Relaxed structures: Pm-3m BaSnO3(100) on Pm-3m KTaO3(100)

2 cells of BaSnO3(100) on 2 of KTaO3(100), with [01-1] along [011]; the film is strained by −3.4% and −3.4% in the plane and +2.5% along its normal. The learned potential PET-MAD placed the film on the substrate, for up to three pairs of terminations. DFT then relaxed up to 6 Å on each side of the interface, with the rest of the substrate held and the rest of the film rigid, and the same atoms of each slab alone.

The interface (10 Ba, 10 K, 60 O, 10 Sn and 10 Ta atoms), relaxed in r2SCAN+rVV10:
100
Lattice="3.982 3.982 0 -3.982 3.982 0 0 0 56" pbc="T T F"
K 3.977 3.984 7.312
O -1.988 5.972 7.455
Ta -1.99 5.973 9.235
O -0.054 1.966 9.373
O -2.013 3.926 9.376
O 2.012 4.031 9.379
O 0.053 5.991 9.379
Ta -1.99 1.99 9.65
K 0 3.981 11.448
K -3.981 3.98 11.472
O -1.991 5.971 11.543
O 1.992 5.971 11.495
Ta -1.991 1.991 13.504
O 0 1.991 13.504
Ta 1.991 1.991 13.504
O -1.991 3.982 13.504
O 1.991 3.982 13.504
O 0 5.973 13.504
K 0 0 15.495
O -1.991 1.991 15.495
O 1.991 1.991 15.495
K 0 3.982 15.495
Ta -1.991 1.991 17.486
O 0 1.991 17.486
Ta 1.991 1.991 17.486
O -1.991 3.982 17.486
O 1.991 3.982 17.486
O 0 5.973 17.486
K 0 0 19.477
O -1.991 1.991 19.477
O 1.991 1.991 19.477
K 0 3.982 19.477
Ta -1.991 1.991 21.468
O 0 1.991 21.468
Ta 1.991 1.991 21.468
O -1.991 3.982 21.468
O 1.991 3.982 21.468
O 0 5.973 21.468
K 0 0 23.515
O -1.991 1.991 23.455
O 1.992 1.992 23.463
K 0 3.982 23.494
Ta 1.991 1.992 25.312
O 0.043 2.009 25.534
O 1.976 3.94 25.535
O -1.974 4.024 25.534
O -0.041 5.955 25.535
Ta -1.991 1.992 25.639
O -1.989 1.992 27.46
K 0.002 3.983 27.666
O 0.024 1.889 29.604
Sn -1.988 1.993 29.567
O -1.826 4.002 29.63
O 1.832 3.967 29.631
O -0.017 6.08 29.606
Sn -1.988 5.975 29.778
O -1.987 1.994 31.714
Ba -3.978 3.984 31.695
Ba 0.004 3.985 31.729
O -1.988 5.975 31.8
Sn -1.987 1.994 33.85
O 0.003 2.197 33.865
O -2.193 3.984 33.857
O 2.2 3.985 33.857
O 0.004 5.773 33.864
Sn -1.987 5.976 33.891
O -1.987 1.994 35.98
Ba -3.978 3.985 35.98
Ba 0.004 3.985 35.98
O -1.987 5.976 35.98
Sn -1.987 1.994 38.094
O 0.004 1.994 38.094
O -1.987 3.985 38.094
O 1.995 3.985 38.094
Sn -1.987 5.976 38.094
O 0.004 5.976 38.094
O -1.987 1.994 40.208
Ba -3.978 3.985 40.208
Ba 0.004 3.985 40.208
O -1.987 5.976 40.208
Sn -1.987 1.994 42.321
O 0.004 1.994 42.321
O -1.987 3.985 42.321
O 1.995 3.985 42.321
Sn -1.987 5.976 42.321
O 0.004 5.976 42.321
O -1.988 1.994 44.429
O 1.994 1.994 44.429
Ba -3.98 3.983 44.409
Ba 0.002 3.983 44.409
Sn -1.988 1.992 46.549
O 0.003 1.992 46.532
O -1.987 3.983 46.532
O 1.995 3.983 46.532
Sn -1.988 5.974 46.549
O 0.003 5.974 46.532
O -1.99 1.992 48.63
O 1.992 1.992 48.63
Ba -3.978 3.983 48.558
Ba 0.004 3.983 48.558

The strained slab of Pm-3m BaSnO3(100) alone (10 Ba, 30 O and 10 Sn atoms), relaxed in r2SCAN+rVV10:
50
Lattice="3.982 3.982 0 -3.982 3.982 0 0 0 33.6" pbc="T T F"
O 0.008 1.783 7.299
O -1.769 3.988 7.298
O 1.785 3.988 7.299
O 0.008 6.193 7.298
Sn -1.984 1.997 7.367
Sn -1.984 5.979 7.368
O -1.984 1.998 9.434
Ba -3.975 3.988 9.392
Ba 0.008 3.988 9.392
O -1.983 5.979 9.434
O 0.008 2.202 11.541
O -2.188 3.989 11.541
O 2.203 3.989 11.54
O 0.007 5.775 11.541
Sn -1.984 1.998 11.551
Sn 1.998 1.998 11.551
Ba 0.007 0.007 13.66
O -1.984 1.998 13.66
O 1.998 1.998 13.66
Ba 0.007 3.989 13.66
Sn -1.984 1.998 15.774
O 0.007 1.998 15.774
Sn 1.998 1.998 15.774
O -1.984 3.989 15.774
O 1.998 3.989 15.774
O 0.007 5.98 15.774
Ba 0.007 0.007 17.887
O -1.984 1.998 17.887
O 1.998 1.998 17.887
Ba 0.007 3.989 17.887
Sn -1.984 1.998 20.001
O 0.007 1.998 20.001
Sn 1.998 1.998 20.001
O -1.984 3.989 20.001
O 1.998 3.989 20.001
O 0.007 5.98 20.001
Ba 0.005 0.005 22.089
O -1.984 1.999 22.109
O 1.998 1.999 22.109
Ba 0.005 3.987 22.089
Sn -1.984 1.997 24.229
O 0.007 1.997 24.212
O -1.984 3.987 24.212
O 1.998 3.987 24.212
Sn -1.984 5.979 24.229
O 0.007 5.979 24.212
Ba -3.974 3.988 26.238
Ba 0.008 3.988 26.238
O -1.986 1.996 26.31
O 1.996 1.996 26.31

The interface (10 Ba, 10 K, 60 O, 10 Sn and 10 Ta atoms), relaxed in r2SCAN+rVV10:
100
Lattice="3.982 3.982 0 -3.982 3.982 0 0 0 56" pbc="T T F"
K 3.977 3.984 7.028
O -1.988 5.972 7.172
Ta -1.99 5.973 8.952
O -0.054 1.966 9.09
O -2.013 3.926 9.093
O 2.012 4.031 9.096
O 0.053 5.991 9.095
Ta -1.99 1.99 9.367
K -3.981 3.98 11.189
K 0 3.981 11.165
O 1.992 5.971 11.212
O -1.991 5.971 11.26
Ta -1.991 1.991 13.221
O 0 1.991 13.221
Ta 1.991 1.991 13.221
O -1.991 3.982 13.221
O 1.991 3.982 13.221
O 0 5.973 13.221
K 0 0 15.212
O -1.991 1.991 15.212
O 1.991 1.991 15.212
K 0 3.982 15.212
Ta -1.991 1.991 17.203
O 0 1.991 17.203
Ta 1.991 1.991 17.203
O -1.991 3.982 17.203
O 1.991 3.982 17.203
O 0 5.973 17.203
K 0 0 19.194
O -1.991 1.991 19.194
O 1.991 1.991 19.194
K 0 3.982 19.194
Ta -1.991 1.991 21.185
O 0 1.991 21.185
Ta 1.991 1.991 21.185
O -1.991 3.982 21.185
O 1.991 3.982 21.185
O 0 5.973 21.185
K 0.002 0.002 23.231
O -1.99 1.992 23.16
O 1.994 1.994 23.186
K 0.001 3.984 23.209
Ta 1.994 1.995 25.028
O 0.053 2.014 25.293
O 1.975 3.935 25.297
O -1.968 4.035 25.293
O -0.047 5.956 25.297
Ta -1.987 1.997 25.416
O -1.985 1.998 27.209
K 0.011 3.996 27.341
O 0.073 0.094 30.016
Ba -1.933 2.069 29.985
O 0.057 4.064 29.961
Ba 2.059 2.079 30.096
Sn 0.066 0.09 32.072
O -0.184 2.085 32.095
O 2.051 3.807 32.094
Sn 0.063 4.069 32.077
O -1.921 4.339 32.106
O 0.311 6.056 32.087
O 0.063 0.088 34.198
Ba -1.926 2.081 34.224
Ba 2.056 2.082 34.236
O 0.067 4.073 34.205
Sn 0.065 0.091 36.315
O 0.065 2.082 36.315
O -1.926 4.073 36.315
Sn 0.065 4.073 36.315
O 2.056 4.073 36.315
O 0.065 6.064 36.315
O 0.065 0.091 38.429
Ba -1.926 2.082 38.429
Ba 2.056 2.082 38.429
O 0.065 4.073 38.429
Sn 0.065 0.091 40.542
O 0.065 2.082 40.542
O -1.926 4.073 40.542
Sn 0.065 4.073 40.542
O 2.056 4.073 40.542
O 0.065 6.064 40.542
O 0.065 0.091 42.656
Ba -1.926 2.082 42.656
Ba 2.056 2.082 42.656
O 0.065 4.073 42.656
Sn 0.066 0.09 44.757
O 0.067 2.081 44.764
O -1.925 4.073 44.765
Sn 0.066 4.072 44.757
O 2.057 4.073 44.765
O 0.067 6.063 44.764
O 0.065 0.09 46.864
Ba -1.927 2.079 46.916
Ba 2.055 2.079 46.916
O 0.065 4.072 46.864
Sn 0.065 0.089 48.93
Sn 0.065 4.071 48.93
O 0.067 2.08 48.982
O -1.926 4.07 48.985
O 2.056 4.071 48.985
O 0.067 6.062 48.982

The strained slab of Pm-3m BaSnO3(100) alone (10 Ba, 30 O and 10 Sn atoms), relaxed in r2SCAN+rVV10:
50
Lattice="3.982 3.982 0 -3.982 3.982 0 0 0 33.6" pbc="T T F"
O 0.075 0.104 7.305
Ba -1.915 2.095 7.34
Ba 2.067 2.096 7.34
O 0.076 4.086 7.306
Sn 0.076 0.104 9.383
O -0.226 2.095 9.402
O 2.067 3.785 9.403
Sn 0.076 4.086 9.383
O -1.915 4.388 9.401
O 0.377 6.077 9.402
O 0.076 0.105 11.514
Ba -1.915 2.096 11.547
Ba 2.067 2.096 11.547
O 0.076 4.087 11.514
Sn 0.077 0.105 13.631
O 0.077 2.096 13.631
O -1.915 4.088 13.631
Sn 0.077 4.088 13.631
O 2.068 4.088 13.631
O 0.077 6.079 13.631
O 0.077 0.105 15.745
Ba -1.915 2.096 15.745
Ba 2.068 2.096 15.745
O 0.077 4.088 15.745
Sn 0.077 0.105 17.859
O 0.077 2.096 17.859
O -1.915 4.088 17.859
Sn 0.077 4.088 17.859
O 2.068 4.088 17.859
O 0.077 6.079 17.859
O 0.077 0.105 19.972
Ba -1.915 2.096 19.972
Ba 2.068 2.096 19.972
O 0.077 4.088 19.972
Sn 0.077 0.104 22.073
O 0.078 2.095 22.08
O -1.914 4.088 22.081
Sn 0.077 4.086 22.073
O 2.068 4.088 22.081
O 0.078 6.077 22.08
O 0.076 0.104 24.181
Ba -1.916 2.094 24.232
Ba 2.066 2.094 24.232
O 0.076 4.086 24.181
Sn 0.076 0.104 26.246
Sn 0.076 4.086 26.246
O 0.078 2.094 26.298
O -1.915 4.085 26.301
O 2.067 4.085 26.301
O 0.078 6.077 26.298
